Relaxed surfaces of MnTiO3 (R-3)

Miller indices refer to the conventional cell with roughly a = 5.1 Å, c = 14.3 Å. A slab's termination, or an adsorbate's site, needn't be the most stable one. Unless it was free, the lattice is the bulk crystal's, which may come from another functional.

A (01-12) slab with H added as an adsorbate (1 H, 4 Mn, 12 O and 4 Ti atoms, net moment 1 μB), relaxed in r2SCAN+U with the first 6 atoms held:
21
Lattice="5.1433 0 0 0 5.6132 0 0 0 20.9774" pbc="T T F"
O 4.476 3.151 6.174
O 3.552 0.463 6.361
Mn 2.734 4.121 6.564
Ti 4.973 1.505 6.768
O 1.094 5.573 7.153
O 1.63 2.496 7.354
Ti 2.484 0.993 8.066
Mn 0.09 4.013 8.078
O 4.257 1.761 8.479
O 3.3 4.696 8.592
O 1.872 0.886 9.861
O 0.843 3.788 10.011
Mn 5.114 1.534 10.385
Ti 2.721 4.635 10.358
O 3.572 3.061 11.295
O 4.136 0.048 11.432
Ti 0.058 3.988 11.642
Mn 2.473 1.475 11.924
O 1.637 5.11 12.322
O 0.791 2.487 12.372
H 2.137 4.596 12.964

A (01-12) slab with H added as an adsorbate (1 H, 4 Mn, 12 O and 4 Ti atoms, net moment 1 μB), relaxed in r2SCAN+U with the first 6 atoms held:
21
Lattice="5.1433 0 0 0 5.6132 0 0 0 20.9774" pbc="T T F"
O 4.476 3.151 6.174
O 3.552 0.463 6.361
Mn 2.734 4.121 6.564
Ti 4.973 1.505 6.768
O 1.094 5.573 7.153
O 1.63 2.496 7.354
Ti 2.492 0.992 8.048
Mn 0.051 4.029 8.072
O 4.276 1.749 8.493
O 3.246 4.654 8.586
O 1.924 0.955 9.85
O 0.718 3.868 10.023
Mn 0.014 1.518 10.395
Ti 2.621 4.695 10.359
O 4.041 0.086 11.379
Ti 0.111 4.105 11.747
O 3.317 3.267 11.872
Mn 2.392 1.367 12.074
O 0.635 2.405 12.225
O 1.536 5.095 12.286
H 2.71 3.808 12.435

A (01-12) slab with H added as an adsorbate (1 H, 4 Mn, 12 O and 4 Ti atoms, net moment 1 μB), relaxed in r2SCAN+U with the first 6 atoms held:
21
Lattice="5.1433 0 0 0 5.6132 0 0 0 20.9774" pbc="T T F"
O 4.476 3.151 6.174
O 3.552 0.463 6.361
Mn 2.734 4.121 6.564
Ti 4.973 1.505 6.768
O 1.094 5.573 7.153
O 1.63 2.496 7.354
Ti 2.489 0.973 8.074
Mn 0.018 4.048 8.065
O 4.248 1.788 8.458
O 3.279 4.75 8.678
O 1.887 0.931 9.862
O 0.814 3.789 9.998
Mn 5.127 1.75 10.288
Ti 2.443 4.556 10.429
O 3.539 3.221 11.149
O 4.331 0.362 11.785
Mn 2.461 1.532 11.945
Ti 0.189 4.07 11.899
O 1.767 5.194 12.097
H 4.911 0.931 12.353
O 0.706 2.413 12.468

A (01-12) slab with H added as an adsorbate (1 H, 4 Mn, 12 O and 4 Ti atoms, net moment 1 μB), relaxed in r2SCAN+U with the first 6 atoms held:
21
Lattice="5.1433 0 0 0 5.6132 0 0 0 20.9774" pbc="T T F"
O 4.476 3.151 6.174
O 3.552 0.463 6.361
Mn 2.734 4.121 6.564
Ti 4.973 1.505 6.768
O 1.094 5.573 7.153
O 1.63 2.496 7.354
Ti 2.481 0.999 8.061
Mn 0.095 4.013 8.107
O 4.255 1.759 8.473
O 3.294 4.681 8.615
O 1.84 0.876 9.836
O 0.9 3.895 10.009
Ti 2.62 4.596 10.32
Mn 5.061 1.602 10.409
O 3.456 3.11 11.086
O 4.023 0.055 11.306
Ti 0.013 4.065 11.799
Mn 2.42 1.519 11.864
O 0.662 2.402 12.301
O 1.683 5.16 12.355
H 2.164 4.711 13.054

A (01-12) slab with H added as an adsorbate (1 H, 4 Mn, 12 O and 4 Ti atoms, net moment 1 μB), relaxed in r2SCAN+U with the first 6 atoms held:
21
Lattice="5.1433 0 0 0 5.6132 0 0 0 20.9774" pbc="T T F"
O 4.476 3.151 6.174
O 3.552 0.463 6.361
Mn 2.734 4.121 6.564
Ti 4.973 1.505 6.768
O 1.094 5.573 7.153
O 1.63 2.496 7.354
Ti 2.487 0.991 8.053
Mn 0.084 4.025 8.122
O 4.248 1.783 8.462
O 3.286 4.695 8.656
O 1.835 0.907 9.809
O 0.93 3.744 10.072
Mn 5.12 1.754 10.347
Ti 2.592 4.618 10.4
O 3.56 3.205 11.184
O 4.05 0.203 11.268
Mn 2.506 1.51 11.806
Ti 0.064 4.337 11.82
O 1.649 5.205 12.144
O 0.759 2.408 12.457
H 0.319 1.91 13.149

A (01-12) slab with H added as an adsorbate (1 H, 4 Mn, 12 O and 4 Ti atoms, net moment 1 μB), relaxed in r2SCAN+U with the first 6 atoms held:
21
Lattice="5.1433 0 0 0 5.6132 0 0 0 20.9774" pbc="T T F"
O 4.476 3.151 6.174
O 3.552 0.463 6.361
Mn 2.734 4.121 6.564
Ti 4.973 1.505 6.768
O 1.094 5.573 7.153
O 1.63 2.496 7.354
Ti 2.48 0.98 8.074
Mn 0.085 4.021 8.094
O 4.244 1.789 8.463
O 3.308 4.714 8.646
O 1.852 0.94 9.84
O 0.853 3.735 10.085
Mn 5.095 1.672 10.309
Ti 2.72 4.623 10.451
O 4.203 0.126 11.418
O 3.669 3.057 11.363
Ti 0.145 4.217 11.705
Mn 2.487 1.462 11.877
O 1.66 5.148 12.158
O 0.844 2.539 12.684
H 0.194 1.935 13.057

A (01-12) slab (4 Mn, 12 O and 4 Ti atoms), relaxed in r2SCAN+U with the first 6 atoms held:
20
Lattice="5.1433 0 0 0 5.6132 0 0 0 20.9774" pbc="T T F"
O 4.476 3.151 6.174
O 3.552 0.463 6.361
Mn 2.734 4.121 6.564
Ti 4.973 1.505 6.768
O 1.094 5.573 7.153
O 1.63 2.496 7.354
Ti 2.483 0.998 8.068
Mn 0.071 4.021 8.072
O 4.262 1.765 8.473
O 3.285 4.693 8.647
O 1.858 0.921 9.825
O 0.881 3.85 10
Mn 5.072 1.595 10.401
Ti 2.66 4.617 10.403
O 3.513 3.118 11.118
O 4.048 0.041 11.318
Ti 0.17 4.11 11.706
Mn 2.409 1.494 11.909
O 1.59 5.152 12.113
O 0.667 2.464 12.299
